Relaxed crystal structures

Cr2NbO6 (Pbcn), relaxed in r2SCAN+U:
{"group": "Pbcn", "cell": {"a": 13.486, "b": 5.494, "c": 4.957}, "sites": [["Nb", "4c", 0, 0.1818, 0.25], ["Cr", "8d", 0.3249, 0.1473, 0.2623], ["O", "8d", 0.0926, 0.387, 0.4315], ["O", "8d", 0.4221, 0.3826, 0.4228], ["O", "8d", 0.7554, 0.3846, 0.4012]]}

Cr2NbO6 (P-421m), relaxed in r2SCAN+U:
{"group": "P-42_1m", "cell": {"a": 4.567, "c": 8.992}, "sites": [["Nb", "2c", 0, 0.5, 0.0958], ["Cr", "2c", 0, 0.5, 0.4252], ["Cr", "2c", 0, 0.5, 0.7421], ["O", "4e", 0.3063, 0.8063, 0.0843], ["O", "4e", 0.3014, 0.8014, 0.4184], ["O", "4e", 0.3008, 0.8008, 0.7473]]}

Cr2NbO6 (Fdd2), relaxed in r2SCAN+U:
{"group": "Fdd2", "cell": {"a": 27.497, "b": 9.148, "c": 5.96}, "sites": [["Cr", "8a", 0, 0, 0], ["Cr", "8a", 0, 0, 0.4955], ["Cr", "16b", 0.3311, -0.0061, -0.0041], ["Nb", "16b", 0.3316, -0.0046, 0.4914], ["O", "16b", 0.05, 0.1517, 0.9987], ["O", "16b", 0.0499, 0.1533, 0.4972], ["O", "16b", 0.3834, 0.1454, 0.9985], ["O", "16b", 0.3853, 0.148, 0.5013], ["O", "16b", 0.2824, 0.8473, 0.9989], ["O", "16b", 0.2817, 0.8442, 0.4981]]}

Cr2NbO6 (Pbcn), relaxed in r2SCAN+U:
{"group": "Pbcn", "cell": {"a": 4.553, "b": 5.513, "c": 14.817}, "sites": [["Nb", "4c", 0, 0.4906, 0.25], ["Cr", "8d", 0.001, 0.1586, 0.4226], ["O", "8d", 0.2187, 0.1864, 0.3069], ["O", "8d", 0.7793, 0.4241, 0.3615], ["O", "8d", 0.2151, 0.8789, 0.471]]}

Cr2NbO6 (Pbcn), relaxed in r2SCAN+U:
{"group": "Pbcn", "cell": {"a": 4.497, "b": 16.451, "c": 4.985}, "sites": [["Nb", "4c", 0, 0.0585, 0.25], ["Cr", "4c", 0, 0.3761, 0.25], ["Cr", "4c", 0, 0.7225, 0.25], ["O", "8d", 0.2756, 0.1312, 0.4159], ["O", "8d", 0.2701, 0.4599, 0.4193], ["O", "8d", 0.2685, 0.792, 0.4179]]}

Cr2NbO6 (Pc), relaxed in r2SCAN+U:
{"group": "Pc", "cell": {"a": 5.455, "b": 27.51, "c": 5.455, "beta": 113.75}, "sites": [["Nb", "2a", 0.016, 0.0433, 0.516], ["Cr", "2a", 0.5058, 0.043, 0.0062], ["Nb", "2a", 0.517, 0.1293, 0.5193], ["Cr", "2a", 0.0064, 0.1295, 0.0055], ["Nb", "2a", 0.5147, 0.2155, 0.0197], ["Cr", "2a", 0.0081, 0.2158, 0.5034], ["Nb", "2a", 0.01, 0.3018, 0.0086], ["Cr", "2a", 0.5002, 0.3032, 0.5082], ["Cr", "2a", 0.0038, 0.3841, 0.4983], ["Cr", "2a", 0.505, 0.3847, -0.0044], ["Cr", "2a", 0.003, 0.4612, -0.0013], ["Cr", "2a", 0.5023, 0.4613, 0.4986], ["O", "2a", 0.1511, 0.0969, 0.3533], ["O", "2a", 0.8546, 0.9895, 0.6511], ["O", "2a", 0.6472, 0.0962, 0.8543], ["O", "2a", 0.3528, 0.9899, 0.1453], ["O", "2a", 0.3539, 0.1826, 0.6507], ["O", "2a", 0.6509, 0.0756, 0.3545], ["O", "2a", 0.8526, 0.1826, 0.144], ["O", "2a", 0.1463, 0.0764, 0.8526], ["O", "2a", 0.6505, 0.2682, 0.8478], ["O", "2a", 0.3548, 0.162, 0.1511], ["O", "2a", 0.1521, 0.2679, 0.3506], ["O", "2a", 0.8525, 0.1627, 0.6438], ["O", "2a", 0.8465, 0.3513, 0.1536], ["O", "2a", 0.1534, 0.2478, 0.8514], ["O", "2a", 0.3487, 0.3508, 0.654], ["O", "2a", 0.6473, 0.2497, 0.3524], ["O", "2a", 0.1584, 0.4291, 0.3436], ["O", "2a", 0.8516, 0.3339, 0.6503], ["O", "2a", 0.6589, 0.4294, 0.8418], ["O", "2a", 0.3534, 0.3343, 0.1509], ["O", "2a", 0.8466, 0.5068, 0.1553], ["O", "2a", 0.1583, 0.415, 0.8432], ["O", "2a", 0.3457, 0.507, 0.6553], ["O", "2a", 0.6586, 0.415, 0.3426]]}

Cr2NbO6 (P2/c), relaxed in r2SCAN+U:
{"group": "P2/c", "cell": {"a": 28.248, "b": 5.403, "c": 5.399, "beta": 90.72}, "sites": [["Cr", "2e", 0, 0.1281, 0.25], ["Nb", "4g", 0.0862, 0.6494, 0.5021], ["Cr", "4g", 0.1723, -0.1277, 0.2545], ["Nb", "4g", 0.2583, 0.648, 0.0059], ["Cr", "4g", 0.3456, 0.1222, 0.2618], ["Cr", "4g", 0.4223, 0.6198, 0.5041], ["Cr", "2f", 0.5, -0.1198, 0.25], ["O", "4g", 0.0505, 0.378, 0.319], ["O", "4g", 0.1359, 0.8793, 0.5696], ["O", "4g", 0.0365, 1.1205, -0.0652], ["O", "4g", 0.2225, 0.6216, 0.3231], ["O", "4g", 0.1218, 0.6223, 0.1851], ["O", "4g", 0.3081, 1.1235, 0.5773], ["O", "4g", 0.2088, 0.8797, -0.0602], ["O", "4g", 0.3879, 0.3769, 0.3182], ["O", "4g", 0.293, 0.3688, 0.187], ["O", "4g", 0.4673, 0.8715, 0.5654], ["O", "4g", 0.3765, 1.1226, -0.0558], ["O", "4g", 0.4543, 0.6284, 0.1874]]}

Cr2NbO6 (P21/c), relaxed in r2SCAN+U:
{"group": "P2_1/n", "cell": {"a": 5.475, "b": 4.566, "c": 17.907, "beta": 123.33}, "sites": [["Nb", "4e", 0.0106, -0.0076, 0.0893], ["Cr", "4e", -0.0159, -0.0116, 0.2493], ["Cr", "4e", -0.0073, 0.0006, 0.4155], ["O", "4e", 0.3133, 0.3008, 0.1351], ["O", "4e", 0.6937, 0.6894, 0.0303], ["O", "4e", 0.3005, 0.2897, 0.2987], ["O", "4e", 0.6952, 0.6895, 0.1985], ["O", "4e", 0.3012, 0.3012, 0.4676], ["O", "4e", 0.7002, 0.6943, 0.3671]]}

Cr2NbO6 (P21), relaxed in r2SCAN+U:
{"group": "P2_1", "cell": {"a": 5.847, "b": 4.594, "c": 7.266, "beta": 101.65}, "sites": [["Cr", "2a", 0.0886, 0, 0.3553], ["Cr", "2a", 0.4104, 0.4979, 0.6452], ["Nb", "2a", 0.2598, 0.5223, 0.0393], ["O", "2a", 0.0318, 0.7584, 0.1165], ["O", "2a", 0.1329, 0.2866, 0.5409], ["O", "2a", 0.1953, 0.6836, 0.7815], ["O", "2a", 0.3074, 0.2233, 0.2277], ["O", "2a", 0.3621, 0.7871, 0.4563], ["O", "2a", 0.4728, 0.257, 0.8834]]}
